Relaxed surfaces of MgCr2Pd5Pt4 (P4/mmm)

Miller indices refer to the conventional cell with roughly a = 3.9 Å, c = 11.8 Å. A slab's termination, or an adsorbate's site, needn't be the most stable one. Unless it was free, the lattice is the bulk crystal's, which may come from another functional.

A (001) slab (4 Cr, 2 Mg, 10 Pd and 8 Pt atoms), relaxed in RPBE with the first 8 atoms held:
24
Lattice="5.6016 0 0 0 5.6016 0 0 0 24.1997" pbc="T T F"
Cr 0 0 11.156
Pt 2.801 0 11.161
Pt 0 2.801 11.161
Cr 2.801 2.801 11.156
Pt 1.4 1.4 13.127
Pt 4.201 1.4 13.127
Pt 1.4 4.201 13.127
Pt 4.201 4.201 13.127
Mg 0 0 7.187
Pd 2.801 0 7.196
Pd 0 2.801 7.196
Mg 2.801 2.801 7.187
Pd 1.4 1.4 9.208
Pd 4.201 1.4 9.208
Pd 1.4 4.201 9.208
Pd 4.201 4.201 9.208
Cr 0 0 15.099
Pt 2.801 0 15.084
Pt 0 2.801 15.084
Cr 2.801 2.801 15.099
Pd 1.4 1.4 16.981
Pd 4.201 1.4 16.981
Pd 1.4 4.201 16.981
Pd 4.201 4.201 16.981

A (001) slab with O added as an adsorbate (4 Cr, 2 Mg, 1 O, 10 Pd and 8 Pt atoms), relaxed in RPBE with the first 16 atoms held:
25
Lattice="5.6016 0 0 0 5.6016 0 0 0 24.1997" pbc="T T F"
Pd 1.4 1.4 5.969
Pd 4.201 1.4 5.969
Pd 1.4 4.201 5.969
Pd 4.201 4.201 5.969
Cr 0 0 7.85
Pt 2.801 0 7.865
Pt 0 2.801 7.865
Cr 2.801 2.801 7.85
Pt 1.4 1.4 9.823
Pt 4.201 1.4 9.823
Pt 1.4 4.201 9.823
Pt 4.201 4.201 9.823
Cr 0 0 11.794
Pt 2.801 0 11.789
Pt 0 2.801 11.789
Cr 2.801 2.801 11.794
Pd 4.202 1.399 13.736
Pd 1.399 4.202 13.736
Pd 4.2 4.2 13.678
Pd 1.402 1.402 13.812
Pd 2.738 0.062 15.75
Pd 0.062 2.738 15.75
Mg 2.868 2.868 15.907
Mg 5.532 5.532 15.91
O 4.198 4.198 16.669

A (001) slab with CO added as an adsorbate (1 C, 4 Cr, 2 Mg, 1 O, 10 Pd and 8 Pt atoms), relaxed in RPBE with the first 16 atoms held:
26
Lattice="5.6016 0 0 0 5.6016 0 0 0 24.1997" pbc="T T F"
Pd 1.4 1.4 5.969
Pd 4.201 1.4 5.969
Pd 1.4 4.201 5.969
Pd 4.201 4.201 5.969
Cr 0 0 7.85
Pt 2.801 0 7.865
Pt 0 2.801 7.865
Cr 2.801 2.801 7.85
Pt 1.4 1.4 9.823
Pt 4.201 1.4 9.823
Pt 1.4 4.201 9.823
Pt 4.201 4.201 9.823
Cr 0 0 11.794
Pt 2.801 0 11.789
Pt 0 2.801 11.789
Cr 2.801 2.801 11.794
Pd 1.39 1.411 13.752
Pd 4.213 1.411 13.752
Pd 1.39 4.19 13.752
Pd 4.213 4.19 13.752
Mg -0.001 0 15.737
Pd 2.801 0 15.729
Mg 2.803 2.801 15.737
Pd 0.002 2.801 15.936
C 0.001 2.801 17.843
O 0 2.801 19.004

A (001) slab with CO added as an adsorbate (1 C, 4 Cr, 2 Mg, 1 O, 10 Pd and 8 Pt atoms), relaxed in RPBE with the first 16 atoms held:
26
Lattice="5.6016 0 0 0 5.6016 0 0 0 24.1997" pbc="T T F"
Mg 0 0 5.937
Pd 2.801 0 5.946
Pd 0 2.801 5.946
Mg 2.801 2.801 5.937
Pd 1.4 1.4 7.958
Pd 4.201 1.4 7.958
Pd 1.4 4.201 7.958
Pd 4.201 4.201 7.958
Cr 0 0 9.906
Pt 2.801 0 9.911
Pt 0 2.801 9.911
Cr 2.801 2.801 9.906
Pt 1.4 1.4 11.877
Pt 4.201 1.4 11.877
Pt 1.4 4.201 11.877
Pt 4.201 4.201 11.877
Cr 0.018 0 13.837
Pt 2.827 0 13.834
Cr 2.79 2.801 13.85
Pt 5.531 2.8 13.869
Pd 1.425 1.41 15.713
Pd 1.424 4.191 15.713
Pd 4.244 1.38 15.883
Pd 4.244 4.219 15.882
C 3.897 5.599 17.327
O 3.706 5.599 18.485

A (001) slab with CO added as an adsorbate (1 C, 4 Cr, 2 Mg, 1 O, 10 Pd and 8 Pt atoms), relaxed in RPBE with the first 16 atoms held:
26
Lattice="5.6016 0 0 0 5.6016 0 0 0 24.1997" pbc="T T F"
Mg 0 0 5.937
Pd 2.801 0 5.946
Pd 0 2.801 5.946
Mg 2.801 2.801 5.937
Pd 1.4 1.4 7.958
Pd 4.201 1.4 7.958
Pd 1.4 4.201 7.958
Pd 4.201 4.201 7.958
Cr 0 0 9.906
Pt 2.801 0 9.911
Pt 0 2.801 9.911
Cr 2.801 2.801 9.906
Pt 1.4 1.4 11.877
Pt 4.201 1.4 11.877
Pt 1.4 4.201 11.877
Pt 4.201 4.201 11.877
Cr 5.6 0 13.846
Pt 0 2.8 13.804
Cr 2.801 2.801 13.846
Pt 2.799 0.001 13.893
Pd 1.376 1.425 15.805
Pd 4.224 1.424 15.803
Pd 1.375 4.178 15.803
Pd 4.223 4.178 15.8
C 0.011 2.803 16.918
O 0.002 2.808 18.114
